Relaxed structures from a DFT study of the etch step (*O)3SiF + MeOH(g) → (*O)2SiF(OCH3) + *OH (MeOH breaking the Si-O back bond) on amorphous SiO2 with 4.1 OH per nm²

They can include metastable forms, forms that only their symmetry keeps from distorting, and reference structures, such as a clean host or a free molecule. Many lattices were held, and may come from another functional. Learned potentials proposed many of the starting structures, and made any amorphous part.

A slab (1 C, 1 F, 15 H, 60 O and 29 Si atoms), relaxed in r2SCAN+rVV10 with the first 34 atoms held:
106
Lattice="12.0481 0 0 -0.1842 12.0409 0 0 0 25" pbc="T T F"
H 6.495 8.504 6
H 1.397 2.37 6.221
H 5.891 4.253 6.189
H 11.44 11.547 6.235
O 0.269 11.591 6.618
O 0.771 2.226 6.933
O 8.161 3.645 7.092
H 10.633 4.226 7.212
Si 6.606 3.958 7.436
Si 6.571 8.685 7.449
Si 0.771 0.764 7.654
O 7.192 10.182 7.744
H 2.94 4.14 7.884
Si 9.444 3.98 8.027
O 5.941 2.668 8.148
O 7.549 7.546 8.092
O 5.076 8.57 8.086
O 2.237 0.405 8.21
O 6.488 5.182 8.481
O 9.145 0.083 8.704
O 11.695 0.874 8.784
O 9.067 5.368 8.81
O 3.884 10.753 8.875
O 9.703 2.679 8.951
Si 7.654 6.183 8.968
Si 7.948 10.878 9.001
Si 3.326 0.06 9.347
Si 10.2 1.178 9.301
Si 4.285 9.267 9.312
O 8.806 9.659 9.647
O 2.968 8.441 9.835
O 6.863 11.426 10.101
O 5.329 9.28 10.562
O 2.308 11.819 10.685
Si 3.015 4.295 9.329
O 3.004 5.89 9.458
O 4.473 1.165 9.663
Si 5.363 2.518 9.669
O 4.39 3.755 9.991
O 1.817 3.574 10.151
O 7.311 6.418 10.533
Si 2.845 7.019 10.573
O 6.523 2.624 10.823
O 10.336 1.086 10.903
Si 9.2 9.463 11.214
O 1.404 6.783 11.278
O 11.735 3.267 11.534
O 10.687 9.981 11.497
O 4.137 7.022 11.571
Si 1.304 3.303 11.669
O 8.996 7.951 11.708
Si 7.104 11.477 11.704
O 9.046 3.174 11.769
Si 10.461 2.358 11.909
Si 4.958 8.399 11.909
Si 7.618 2.431 12.003
Si 7.649 7.077 11.966
Si 2.008 0.272 12.146
O 7.943 0.854 12.073
O 8.186 10.359 12.104
O 1.951 1.907 12.226
O 0.329 11.778 12.366
O 6.405 8.002 12.486
O 1.7 4.567 12.636
Si 1.165 6.113 12.748
O 5.853 11.295 12.712
Si 11.436 10.556 12.809
O 3.96 9.245 12.852
O 7.91 6.031 13.157
O 11.704 6.137 13.334
O 2.757 11.605 13.273
O 10.73 1.825 13.398
O 0.244 9.306 13.358
O 7.157 2.775 13.536
O 1.966 7.159 13.715
O 10.367 11.208 13.87
Si 3.356 10.255 13.966
H 5.759 4.387 14.141
H 4.55 6.384 14.25
Si 1.159 8.427 14.38
H 8.024 10.395 14.446
Si 5.949 11.25 14.362
Si 10.361 0.677 14.472
Si 8.215 6.45 14.726
O 9.684 7.167 14.707
Si 7.427 1.803 14.83
Si 11.17 6.559 14.845
O 7.153 10.271 14.847
O 6.25 0.718 14.912
O 8.811 0.973 14.854
O 2.279 9.471 14.895
O 4.571 10.668 14.937
O 5.713 4.815 15.003
H 3.636 5.042 14.991
C 4.551 5.642 15.054
H 7.109 8.392 15.162
O 7.113 7.44 15.346
O 0.13 7.726 15.414
O 8.411 5.121 15.632
O 11.333 0.75 15.755
H 7.582 4.66 15.836
O 11.196 5.274 15.821
H 10.304 4.955 16.038
H 4.574 6.165 16.008
F 7.36 2.687 16.128
H 11.449 1.589 16.209

A slab (1 C, 1 F, 15 H, 60 O and 29 Si atoms), relaxed in r2SCAN+rVV10 with the first 34 atoms held:
106
Lattice="12.0481 0 0 -0.1842 12.0409 0 0 0 25" pbc="T T F"
H 6.495 8.504 6
H 1.397 2.37 6.221
H 5.891 4.253 6.189
H 11.44 11.547 6.235
O 0.269 11.591 6.618
O 0.771 2.226 6.933
O 8.161 3.645 7.092
H 10.633 4.226 7.212
Si 6.606 3.958 7.436
Si 6.571 8.685 7.449
Si 0.771 0.764 7.654
O 7.192 10.182 7.744
H 2.94 4.14 7.884
Si 9.444 3.98 8.027
O 5.941 2.668 8.148
O 7.549 7.546 8.092
O 5.076 8.57 8.086
O 2.237 0.405 8.21
O 6.488 5.182 8.481
O 9.145 0.083 8.704
O 11.695 0.874 8.784
O 9.067 5.368 8.81
O 3.884 10.753 8.875
O 9.703 2.679 8.951
Si 7.654 6.183 8.968
Si 7.948 10.878 9.001
Si 3.326 0.06 9.347
Si 10.2 1.178 9.301
Si 4.285 9.267 9.312
O 8.806 9.659 9.647
O 2.968 8.441 9.835
O 6.863 11.426 10.101
O 5.329 9.28 10.562
O 2.308 11.819 10.685
Si 2.957 4.271 9.35
O 2.976 5.87 9.487
Si 5.346 2.515 9.637
O 4.479 1.149 9.66
O 4.328 3.708 10.005
O 1.729 3.583 10.184
O 7.35 6.465 10.529
O 6.631 2.645 10.599
Si 2.861 7.021 10.586
O 10.253 1.03 10.906
Si 9.271 9.536 11.202
O 1.449 6.798 11.344
O 10.82 9.892 11.417
O 4.163 7.03 11.567
Si 1.286 3.26 11.724
Si 7.149 11.552 11.714
O 9.041 3.139 11.847
O 11.723 3.073 11.757
O 8.975 8.064 11.79
Si 4.978 8.405 11.914
Si 10.376 2.213 12.017
Si 7.51 2.572 11.956
Si 7.676 7.115 11.963
O 8.416 10.611 12.058
Si 2.06 0.281 12.155
O 7.664 0.994 12.225
O 2.041 1.909 12.249
O 0.364 11.8 12.328
O 6.411 7.975 12.518
O 1.676 4.54 12.669
Si 11.629 10.444 12.703
Si 1.214 6.101 12.795
O 6.003 11.063 12.753
O 4 9.24 12.885
O 7.975 5.973 13.068
O 0.595 9.257 13.103
O 6.739 3.306 13.171
H 6.867 4.265 13.185
O 11.739 6.193 13.346
O 2.817 11.62 13.277
O 10.416 1.538 13.478
O 2.047 7.076 13.816
O 10.632 10.92 13.908
Si 3.444 10.296 13.984
Si 1.302 8.448 14.328
Si 6.169 10.942 14.382
H 8.006 9.674 14.542
Si 10.738 0.376 14.558
Si 8.422 6.067 14.65
O 9.701 7.066 14.755
O 7.087 9.674 14.84
Si 11.266 6.652 14.861
O 2.381 9.493 14.922
O 4.674 10.726 14.941
O 6.956 0.27 14.98
O 8.958 4.632 15.146
O 0.119 0.615 15.279
H 8.476 3.803 15.347
O 0.116 7.944 15.311
H 6.893 7.508 15.42
O 7.182 6.593 15.54
O 9.532 0.426 15.638
H 0.259 1.408 15.801
H 5.817 2.72 15.834
O 11.512 5.47 15.935
Si 8.033 0.82 16.04
H 10.767 4.851 15.959
O 7.859 2.432 16.164
C 6.575 2.954 16.585
H 6.676 4.036 16.678
F 7.726 0.181 17.45
H 6.3 2.53 17.553

A slab (1 C, 1 F, 15 H, 60 O and 29 Si atoms), relaxed in r2SCAN+rVV10 with the first 34 atoms held:
106
Lattice="12.0481 0 0 -0.1842 12.0409 0 0 0 25" pbc="T T F"
H 6.495 8.504 6
H 1.397 2.37 6.221
H 5.891 4.253 6.189
H 11.44 11.547 6.235
O 0.269 11.591 6.618
O 0.771 2.226 6.933
O 8.161 3.645 7.092
H 10.633 4.226 7.212
Si 6.606 3.958 7.436
Si 6.571 8.685 7.449
Si 0.771 0.764 7.654
O 7.192 10.182 7.744
H 2.94 4.14 7.884
Si 9.444 3.98 8.027
O 5.941 2.668 8.148
O 7.549 7.546 8.092
O 5.076 8.57 8.086
O 2.237 0.405 8.21
O 6.488 5.182 8.481
O 9.145 0.083 8.704
O 11.695 0.874 8.784
O 9.067 5.368 8.81
O 3.884 10.753 8.875
O 9.703 2.679 8.951
Si 7.654 6.183 8.968
Si 7.948 10.878 9.001
Si 3.326 0.06 9.347
Si 10.2 1.178 9.301
Si 4.285 9.267 9.312
O 8.806 9.659 9.647
O 2.968 8.441 9.835
O 6.863 11.426 10.101
O 5.329 9.28 10.562
O 2.308 11.819 10.685
Si 3.014 4.293 9.33
O 2.999 5.889 9.459
O 4.472 1.166 9.662
Si 5.365 2.518 9.672
O 4.39 3.755 9.99
O 1.815 3.571 10.151
O 7.308 6.421 10.53
Si 2.844 7.019 10.573
O 6.522 2.623 10.827
O 10.337 1.086 10.903
Si 9.202 9.468 11.213
O 1.403 6.786 11.281
O 11.735 3.265 11.541
O 10.691 9.98 11.497
O 4.135 7.023 11.571
Si 1.305 3.302 11.67
O 8.995 7.956 11.707
Si 7.106 11.482 11.704
O 9.045 3.176 11.764
Si 10.456 2.358 11.911
Si 4.955 8.399 11.908
Si 7.615 2.438 12.014
Si 7.648 7.082 11.959
Si 2.009 0.272 12.146
O 7.942 0.858 12.075
O 8.189 10.364 12.103
O 1.953 1.907 12.228
O 0.331 11.776 12.371
O 6.402 8 12.49
O 1.703 4.567 12.634
Si 1.171 6.114 12.749
O 5.855 11.292 12.712
Si 11.435 10.555 12.812
O 3.96 9.246 12.852
O 7.921 6.035 13.147
O 11.711 6.135 13.342
O 2.761 11.609 13.274
O 10.718 1.823 13.401
O 0.24 9.303 13.366
O 7.175 2.776 13.547
H 5.056 5.034 13.503
O 1.971 7.16 13.718
O 10.363 11.207 13.869
Si 3.357 10.259 13.965
Si 1.163 8.428 14.383
Si 5.951 11.247 14.361
Si 10.359 0.675 14.478
H 4.473 3.702 14.528
C 4.662 4.776 14.495
H 8.025 10.392 14.462
H 3.716 5.302 14.652
Si 8.244 6.44 14.708
O 9.697 7.169 14.718
Si 7.43 1.805 14.836
O 7.148 10.254 14.845
O 6.257 0.713 14.912
O 8.815 0.971 14.882
Si 11.186 6.556 14.855
O 2.281 9.475 14.895
O 4.574 10.666 14.937
H 7.092 8.371 15.14
O 7.112 7.417 15.327
O 0.141 7.724 15.423
O 5.595 5.075 15.531
O 8.395 5.105 15.607
H 5.675 6.038 15.598
O 11.347 0.738 15.749
H 7.551 4.657 15.797
O 11.202 5.27 15.829
H 10.313 4.942 16.043
F 7.335 2.687 16.133
H 11.453 1.565 16.227

A slab (1 C, 1 F, 15 H, 60 O and 29 Si atoms), relaxed in r2SCAN+rVV10 with the first 34 atoms held:
106
Lattice="12.0481 0 0 -0.1842 12.0409 0 0 0 25" pbc="T T F"
H 6.495 8.504 6
H 1.397 2.37 6.221
H 5.891 4.253 6.189
H 11.44 11.547 6.235
O 0.269 11.591 6.618
O 0.771 2.226 6.933
O 8.161 3.645 7.092
H 10.633 4.226 7.212
Si 6.606 3.958 7.436
Si 6.571 8.685 7.449
Si 0.771 0.764 7.654
O 7.192 10.182 7.744
H 2.94 4.14 7.884
Si 9.444 3.98 8.027
O 5.941 2.668 8.148
O 7.549 7.546 8.092
O 5.076 8.57 8.086
O 2.237 0.405 8.21
O 6.488 5.182 8.481
O 9.145 0.083 8.704
O 11.695 0.874 8.784
O 9.067 5.368 8.81
O 3.884 10.753 8.875
O 9.703 2.679 8.951
Si 7.654 6.183 8.968
Si 7.948 10.878 9.001
Si 3.326 0.06 9.347
Si 10.2 1.178 9.301
Si 4.285 9.267 9.312
O 8.806 9.659 9.647
O 2.968 8.441 9.835
O 6.863 11.426 10.101
O 5.329 9.28 10.562
O 2.308 11.819 10.685
Si 3.012 4.288 9.329
O 3.011 5.885 9.461
O 4.472 1.161 9.658
Si 5.361 2.513 9.663
O 4.383 3.745 9.992
O 1.804 3.571 10.142
O 7.302 6.459 10.515
Si 2.851 7.02 10.567
O 6.534 2.607 10.79
O 10.347 1.107 10.903
Si 9.173 9.472 11.223
O 1.398 6.807 11.256
O 10.644 10.029 11.513
O 11.734 3.294 11.554
O 4.131 7.028 11.578
Si 1.306 3.315 11.669
O 8.997 7.961 11.741
Si 7.085 11.499 11.707
O 9.03 3.184 11.762
Si 10.45 2.386 11.906
Si 4.973 8.391 11.918
Si 7.602 2.438 11.996
Si 7.665 7.054 11.966
Si 1.993 0.283 12.135
O 7.962 0.86 12.069
O 8.131 10.342 12.113
O 1.956 1.918 12.219
O 0.305 11.814 12.364
O 6.405 7.941 12.528
O 1.739 4.594 12.602
Si 1.175 6.126 12.716
O 5.826 11.35 12.71
Si 11.395 10.611 12.819
O 3.994 9.25 12.874
O 7.986 5.898 13.024
O 11.712 6.116 13.303
O 2.728 11.605 13.265
O 10.72 1.845 13.395
O 0.2 9.358 13.372
O 7.063 2.787 13.486
O 1.936 7.187 13.701
O 10.327 11.266 13.885
Si 3.353 10.269 13.962
H 7.848 10.194 14.221
Si 1.123 8.454 14.36
Si 5.925 11.317 14.367
Si 10.268 0.742 14.464
Si 8.474 5.739 14.57
Si 7.352 1.909 14.834
O 9.064 4.241 14.777
O 6.2 0.783 14.922
O 8.748 1.074 14.89
Si 11.265 6.451 14.861
O 9.689 6.806 14.851
O 2.26 9.482 14.879
O 7.137 10.366 14.85
O 4.536 10.735 14.942
H 2.748 2.04 15.08
H 2.899 3.807 15.107
O 0.976 3.136 15.18
H 9.862 4.239 15.334
O 0.08 7.75 15.386
H 0.47 2.353 15.458
C 2.354 2.96 15.523
H 6.767 6.837 15.514
H 0.119 4.46 15.589
O 7.239 6.003 15.577
O 11.271 0.984 15.735
O 11.492 5.162 15.806
F 7.181 2.795 16.114
H 11.077 0.554 16.572
H 2.498 2.936 16.608

A slab (1 C, 1 F, 15 H, 60 O and 29 Si atoms), relaxed in r2SCAN+rVV10 with the first 34 atoms held:
106
Lattice="12.0481 0 0 -0.1842 12.0409 0 0 0 25" pbc="T T F"
H 6.495 8.504 6
H 1.397 2.37 6.221
H 5.891 4.253 6.189
H 11.44 11.547 6.235
O 0.269 11.591 6.618
O 0.771 2.226 6.933
O 8.161 3.645 7.092
H 10.633 4.226 7.212
Si 6.606 3.958 7.436
Si 6.571 8.685 7.449
Si 0.771 0.764 7.654
O 7.192 10.182 7.744
H 2.94 4.14 7.884
Si 9.444 3.98 8.027
O 5.941 2.668 8.148
O 7.549 7.546 8.092
O 5.076 8.57 8.086
O 2.237 0.405 8.21
O 6.488 5.182 8.481
O 9.145 0.083 8.704
O 11.695 0.874 8.784
O 9.067 5.368 8.81
O 3.884 10.753 8.875
O 9.703 2.679 8.951
Si 7.654 6.183 8.968
Si 7.948 10.878 9.001
Si 3.326 0.06 9.347
Si 10.2 1.178 9.301
Si 4.285 9.267 9.312
O 8.806 9.659 9.647
O 2.968 8.441 9.835
O 6.863 11.426 10.101
O 5.329 9.28 10.562
O 2.308 11.819 10.685
Si 3.032 4.307 9.323
O 3.031 5.902 9.449
O 4.469 1.167 9.661
Si 5.368 2.514 9.673
O 4.394 3.753 9.991
O 1.82 3.606 10.147
O 7.318 6.434 10.529
Si 2.86 7.018 10.576
O 6.517 2.612 10.833
O 10.334 1.09 10.902
Si 9.204 9.473 11.213
O 1.422 6.741 11.282
O 11.725 3.276 11.507
O 10.685 10.014 11.487
Si 1.291 3.308 11.644
O 4.143 7.026 11.579
O 9.015 7.961 11.71
Si 7.107 11.478 11.705
O 9.029 3.179 11.76
Si 10.444 2.371 11.897
Si 4.97 8.4 11.915
Si 7.607 2.431 12.024
Si 7.669 7.081 11.965
Si 2.007 0.278 12.142
O 7.946 0.852 12.08
O 8.185 10.358 12.104
O 1.945 1.922 12.225
O 0.323 11.808 12.366
O 6.418 7.998 12.493
O 1.674 4.537 12.677
O 5.856 11.281 12.712
Si 1.163 6.109 12.761
O 3.964 9.252 12.847
Si 11.424 10.586 12.806
O 7.964 6.019 13.126
O 0.25 9.333 13.324
O 2.76 11.624 13.272
O 10.729 1.857 13.387
O 11.707 6.107 13.359
O 7.163 2.756 13.558
O 1.949 7.168 13.724
O 10.357 11.238 13.867
Si 3.358 10.265 13.957
H 1.212 3.256 14.444
Si 1.142 8.456 14.366
Si 5.963 11.217 14.361
Si 10.391 0.717 14.486
H 8.019 10.327 14.469
Si 8.249 6.309 14.723
Si 7.441 1.793 14.848
O 9.706 7.031 14.81
O 7.137 10.204 14.844
O 6.29 0.677 14.914
O 8.846 1 14.909
Si 11.227 6.521 14.9
O 2.271 9.491 14.879
O 4.568 10.672 14.935
H 7.055 8.184 15.197
O 0.963 3.143 15.371
O 7.106 7.235 15.38
O 0.097 7.796 15.4
O 8.363 4.897 15.475
O 11.41 0.86 15.716
H 11.96 1.666 15.71
H 11.921 4.502 15.695
H 2.878 2.486 15.902
O 11.402 5.298 15.915
H 2.616 4.255 16.015
H 7.647 4.538 16.002
F 7.247 2.65 16.158
C 2.163 3.271 16.162
H 1.862 3.164 17.202

A slab (1 C, 1 F, 15 H, 60 O and 29 Si atoms), relaxed in r2SCAN+rVV10 with the first 34 atoms held:
106
Lattice="12.0481 0 0 -0.1842 12.0409 0 0 0 25" pbc="T T F"
H 6.495 8.504 6
H 1.397 2.37 6.221
H 5.891 4.253 6.189
H 11.44 11.547 6.235
O 0.269 11.591 6.618
O 0.771 2.226 6.933
O 8.161 3.645 7.092
H 10.633 4.226 7.212
Si 6.606 3.958 7.436
Si 6.571 8.685 7.449
Si 0.771 0.764 7.654
O 7.192 10.182 7.744
H 2.94 4.14 7.884
Si 9.444 3.98 8.027
O 5.941 2.668 8.148
O 7.549 7.546 8.092
O 5.076 8.57 8.086
O 2.237 0.405 8.21
O 6.488 5.182 8.481
O 9.145 0.083 8.704
O 11.695 0.874 8.784
O 9.067 5.368 8.81
O 3.884 10.753 8.875
O 9.703 2.679 8.951
Si 7.654 6.183 8.968
Si 7.948 10.878 9.001
Si 3.326 0.06 9.347
Si 10.2 1.178 9.301
Si 4.285 9.267 9.312
O 8.806 9.659 9.647
O 2.968 8.441 9.835
O 6.863 11.426 10.101
O 5.329 9.28 10.562
O 2.308 11.819 10.685
Si 3.016 4.294 9.329
O 3.007 5.891 9.454
O 4.473 1.165 9.661
Si 5.364 2.518 9.67
O 4.39 3.754 9.989
O 1.816 3.574 10.149
O 7.313 6.417 10.533
Si 2.848 7.018 10.571
O 6.522 2.62 10.824
O 10.333 1.086 10.903
Si 9.2 9.466 11.214
O 1.407 6.782 11.275
O 11.734 3.264 11.533
O 10.687 9.984 11.499
O 4.139 7.022 11.569
Si 1.304 3.303 11.667
O 8.996 7.955 11.705
Si 7.105 11.483 11.702
O 9.043 3.177 11.761
Si 10.455 2.361 11.906
Si 4.959 8.397 11.908
Si 7.613 2.441 12.012
Si 7.651 7.078 11.963
Si 2.007 0.273 12.145
O 7.937 0.859 12.084
O 8.187 10.366 12.104
O 1.951 1.907 12.225
O 0.328 11.779 12.368
O 6.408 8.005 12.485
O 1.7 4.565 12.634
Si 1.172 6.113 12.744
O 5.848 11.291 12.703
Si 11.433 10.559 12.812
O 3.962 9.246 12.85
O 7.922 6.038 13.159
O 11.709 6.139 13.329
O 2.757 11.607 13.273
O 10.717 1.829 13.398
O 0.241 9.309 13.364
O 7.17 2.785 13.546
O 1.972 7.16 13.712
O 10.362 11.214 13.871
Si 3.357 10.256 13.962
Si 5.947 11.249 14.35
Si 1.163 8.426 14.377
H 8.017 10.381 14.418
Si 10.359 0.684 14.476
Si 8.228 6.472 14.718
O 9.692 7.193 14.685
Si 7.427 1.809 14.826
Si 11.17 6.566 14.834
O 7.152 10.268 14.836
O 6.253 0.716 14.896
O 8.817 0.988 14.888
O 2.281 9.472 14.893
O 4.572 10.671 14.935
H 7.076 8.401 15.114
O 7.109 7.454 15.33
O 0.138 7.721 15.414
O 8.331 5.15 15.639
O 11.347 0.756 15.749
O 11.156 5.274 15.804
H 10.253 4.99 16.028
F 7.301 2.661 16.145
H 4.762 5.317 16.067
H 11.462 1.594 16.202
H 7.609 5.045 16.316
H 5.364 6.677 17.031
C 5.126 5.617 17.056
H 6.165 3.982 17.391
O 6.338 4.93 17.398
H 4.352 5.429 17.805

A slab (1 C, 1 F, 15 H, 60 O and 29 Si atoms), relaxed in r2SCAN+rVV10 with the first 34 atoms held:
106
Lattice="12.0481 0 0 -0.1842 12.0409 0 0 0 25" pbc="T T F"
H 6.495 8.504 6
H 1.397 2.37 6.221
H 5.891 4.253 6.189
H 11.44 11.547 6.235
O 0.269 11.591 6.618
O 0.771 2.226 6.933
O 8.161 3.645 7.092
H 10.633 4.226 7.212
Si 6.606 3.958 7.436
Si 6.571 8.685 7.449
Si 0.771 0.764 7.654
O 7.192 10.182 7.744
H 2.94 4.14 7.884
Si 9.444 3.98 8.027
O 5.941 2.668 8.148
O 7.549 7.546 8.092
O 5.076 8.57 8.086
O 2.237 0.405 8.21
O 6.488 5.182 8.481
O 9.145 0.083 8.704
O 11.695 0.874 8.784
O 9.067 5.368 8.81
O 3.884 10.753 8.875
O 9.703 2.679 8.951
Si 7.654 6.183 8.968
Si 7.948 10.878 9.001
Si 3.326 0.06 9.347
Si 10.2 1.178 9.301
Si 4.285 9.267 9.312
O 8.806 9.659 9.647
O 2.968 8.441 9.835
O 6.863 11.426 10.101
O 5.329 9.28 10.562
O 2.308 11.819 10.685
Si 2.956 4.277 9.348
O 2.972 5.873 9.487
Si 5.343 2.518 9.644
O 4.48 1.152 9.66
O 4.329 3.714 10.001
O 1.732 3.579 10.179
O 7.343 6.42 10.544
Si 2.862 7.022 10.591
O 6.584 2.647 10.682
O 10.269 1.05 10.906
Si 9.259 9.492 11.2
O 1.451 6.792 11.352
O 10.8 9.887 11.416
O 4.171 7.029 11.564
O 11.714 3.111 11.74
Si 1.282 3.266 11.719
O 9.005 7.997 11.718
Si 7.144 11.501 11.709
O 9.03 3.143 11.893
Si 4.98 8.408 11.913
Si 10.39 2.227 12.019
Si 7.538 2.497 11.972
Si 7.674 7.108 11.967
Si 2.041 0.274 12.148
O 8.342 10.496 12.072
O 7.803 0.924 12.175
O 2.011 1.9 12.241
O 0.357 11.766 12.323
O 6.433 8.033 12.484
O 1.693 4.534 12.665
Si 11.622 10.407 12.701
O 5.914 11.193 12.721
Si 1.232 6.093 12.808
O 3.985 9.244 12.867
O 0.58 9.214 13.109
O 7.959 6.096 13.193
O 6.78 3.052 13.297
O 2.797 11.622 13.275
O 11.769 6.177 13.392
O 10.472 1.549 13.476
O 2.086 7.069 13.807
O 10.641 10.888 13.91
Si 3.425 10.289 13.967
Si 1.322 8.421 14.329
Si 6.001 11.346 14.358
Si 10.709 0.351 14.532
Si 6.464 2.442 14.746
Si 8.3 6.598 14.723
O 9.759 7.32 14.682
O 6.214 0.871 14.752
Si 11.236 6.703 14.864
O 2.367 9.5 14.918
O 4.63 10.737 14.933
O 7.235 10.534 14.997
H 7.271 8.563 15.175
H 8.047 11.049 15.198
O 0.008 0.754 15.339
O 7.211 7.607 15.334
F 5.219 3.18 15.356
H 8.201 4.407 15.431
O 0.186 7.907 15.355
O 9.377 0.288 15.486
H 8.919 1.14 15.588
O 7.759 2.731 15.717
O 8.439 5.31 15.699
O 11.262 5.506 15.947
H 0.339 0.155 16.012
H 10.372 5.186 16.16
C 7.608 2.71 17.16
H 7.233 1.735 17.482
H 6.925 3.501 17.472
H 8.594 2.886 17.587

A slab (1 C, 1 F, 15 H, 60 O and 29 Si atoms), relaxed in r2SCAN+rVV10 with the first 34 atoms held:
106
Lattice="12.0481 0 0 -0.1842 12.0409 0 0 0 25" pbc="T T F"
H 6.495 8.504 6
H 1.397 2.37 6.221
H 5.891 4.253 6.189
H 11.44 11.547 6.235
O 0.269 11.591 6.618
O 0.771 2.226 6.933
O 8.161 3.645 7.092
H 10.633 4.226 7.212
Si 6.606 3.958 7.436
Si 6.571 8.685 7.449
Si 0.771 0.764 7.654
O 7.192 10.182 7.744
H 2.94 4.14 7.884
Si 9.444 3.98 8.027
O 5.941 2.668 8.148
O 7.549 7.546 8.092
O 5.076 8.57 8.086
O 2.237 0.405 8.21
O 6.488 5.182 8.481
O 9.145 0.083 8.704
O 11.695 0.874 8.784
O 9.067 5.368 8.81
O 3.884 10.753 8.875
O 9.703 2.679 8.951
Si 7.654 6.183 8.968
Si 7.948 10.878 9.001
Si 3.326 0.06 9.347
Si 10.2 1.178 9.301
Si 4.285 9.267 9.312
O 8.806 9.659 9.647
O 2.968 8.441 9.835
O 6.863 11.426 10.101
O 5.329 9.28 10.562
O 2.308 11.819 10.685
Si 2.952 4.267 9.349
O 2.963 5.866 9.489
Si 5.347 2.517 9.645
O 4.478 1.15 9.657
O 4.323 3.708 10
O 1.724 3.572 10.184
O 7.356 6.475 10.525
O 6.599 2.641 10.649
Si 2.864 7.02 10.585
O 10.267 1.037 10.905
Si 9.274 9.534 11.196
O 1.449 6.8 11.348
O 10.817 9.921 11.404
O 4.167 7.029 11.564
Si 1.288 3.245 11.725
Si 7.153 11.553 11.71
O 11.726 3.067 11.779
O 9.012 8.058 11.769
O 9.042 3.144 11.887
Si 4.994 8.396 11.912
Si 10.372 2.208 12.031
Si 7.508 2.564 11.99
Si 7.701 7.122 11.954
O 8.381 10.563 12.073
Si 2.067 0.272 12.158
O 7.754 0.977 12.177
O 2.047 1.898 12.251
O 0.376 11.784 12.348
O 6.436 7.991 12.502
O 1.695 4.527 12.665
Si 11.624 10.434 12.703
Si 1.22 6.081 12.785
O 5.98 11.139 12.756
O 4.02 9.226 12.898
O 8.051 6.032 13.069
O 0.565 9.223 13.107
O 6.707 3.235 13.202
O 2.819 11.602 13.279
O 11.747 6.136 13.361
O 10.426 1.513 13.485
O 2.043 7.052 13.823
H 7.255 3.639 13.903
O 10.631 10.896 13.915
Si 3.449 10.279 13.985
Si 1.286 8.421 14.326
H 7.98 9.746 14.344
Si 6.155 10.999 14.381
Si 10.73 0.36 14.565
Si 8.322 6.073 14.669
O 7.122 9.746 14.79
Si 11.311 6.538 14.898
O 9.735 6.831 14.949
O 2.364 9.479 14.913
O 4.668 10.729 14.949
O 6.936 0.313 15.028
O 8.35 4.489 15.008
O 0.084 0.761 15.278
O 0.111 7.888 15.316
H 7.029 7.769 15.379
O 7.153 6.814 15.494
O 9.533 0.326 15.652
H 8.606 4.047 15.824
O 11.583 5.325 15.938
H 0.366 0.251 16.041
Si 8.049 0.663 16.148
H 5.976 2.778 16.054
H 0.425 4.992 16.061
O 7.923 2.222 16.566
C 6.626 2.736 16.931
H 6.766 3.743 17.324
F 7.573 11.81 17.42
H 6.17 2.113 17.705

A slab (1 C, 1 F, 15 H, 60 O and 29 Si atoms), relaxed in r2SCAN+rVV10 with the first 34 atoms held:
106
Lattice="12.0481 0 0 -0.1842 12.0409 0 0 0 25" pbc="T T F"
H 6.495 8.504 6
H 1.397 2.37 6.221
H 5.891 4.253 6.189
H 11.44 11.547 6.235
O 0.269 11.591 6.618
O 0.771 2.226 6.933
O 8.161 3.645 7.092
H 10.633 4.226 7.212
Si 6.606 3.958 7.436
Si 6.571 8.685 7.449
Si 0.771 0.764 7.654
O 7.192 10.182 7.744
H 2.94 4.14 7.884
Si 9.444 3.98 8.027
O 5.941 2.668 8.148
O 7.549 7.546 8.092
O 5.076 8.57 8.086
O 2.237 0.405 8.21
O 6.488 5.182 8.481
O 9.145 0.083 8.704
O 11.695 0.874 8.784
O 9.067 5.368 8.81
O 3.884 10.753 8.875
O 9.703 2.679 8.951
Si 7.654 6.183 8.968
Si 7.948 10.878 9.001
Si 3.326 0.06 9.347
Si 10.2 1.178 9.301
Si 4.285 9.267 9.312
O 8.806 9.659 9.647
O 2.968 8.441 9.835
O 6.863 11.426 10.101
O 5.329 9.28 10.562
O 2.308 11.819 10.685
Si 2.959 4.274 9.346
O 2.977 5.871 9.48
Si 5.347 2.518 9.649
O 4.48 1.152 9.66
O 4.331 3.714 10.001
O 1.735 3.575 10.178
O 7.349 6.428 10.542
Si 2.868 7.019 10.583
O 6.574 2.651 10.704
O 10.269 1.04 10.904
Si 9.253 9.495 11.201
O 1.449 6.787 11.332
O 10.794 9.893 11.41
O 4.171 7.025 11.561
O 11.714 3.098 11.736
Si 1.281 3.253 11.713
O 9.012 8.001 11.728
Si 7.136 11.502 11.712
O 9.036 3.139 11.883
Si 4.98 8.406 11.912
Si 10.387 2.217 12.017
Si 7.542 2.499 11.988
Si 7.678 7.111 11.97
Si 2.039 0.265 12.149
O 8.333 10.495 12.074
O 7.803 0.923 12.179
O 2.011 1.893 12.246
O 0.354 11.761 12.315
O 6.435 8.039 12.476
O 1.679 4.525 12.665
Si 11.619 10.404 12.694
O 5.899 11.201 12.716
Si 1.212 6.085 12.777
O 3.976 9.23 12.868
O 0.565 9.199 13.102
O 7.955 6.101 13.189
O 6.829 3.059 13.334
O 11.738 6.161 13.34
O 2.779 11.602 13.28
O 10.471 1.541 13.474
O 2.054 7.042 13.804
O 10.65 10.88 13.913
Si 3.413 10.268 13.971
Si 1.291 8.399 14.324
Si 5.977 11.371 14.354
Si 10.709 0.343 14.533
O 6.158 0.898 14.736
Si 6.548 2.446 14.793
Si 8.193 6.563 14.756
Si 11.232 6.614 14.845
O 9.724 7.128 14.808
O 2.347 9.47 14.915
O 4.616 10.732 14.931
O 7.225 10.577 14.991
H 7.308 8.635 15.12
H 8.037 11.095 15.194
O 0.016 0.761 15.328
O 7.181 7.687 15.285
O 0.143 7.861 15.332
O 9.391 0.271 15.494
F 5.372 3.236 15.471
H 8.398 4.455 15.491
H 8.917 1.123 15.594
O 7.892 2.577 15.729
O 7.972 5.29 15.719
H 0.067 4.847 15.926
O 11.301 5.351 15.862
H 0.371 0.144 15.973
C 7.764 2.644 17.174
H 7.096 3.46 17.448
H 7.389 1.692 17.558
H 8.758 2.838 17.573
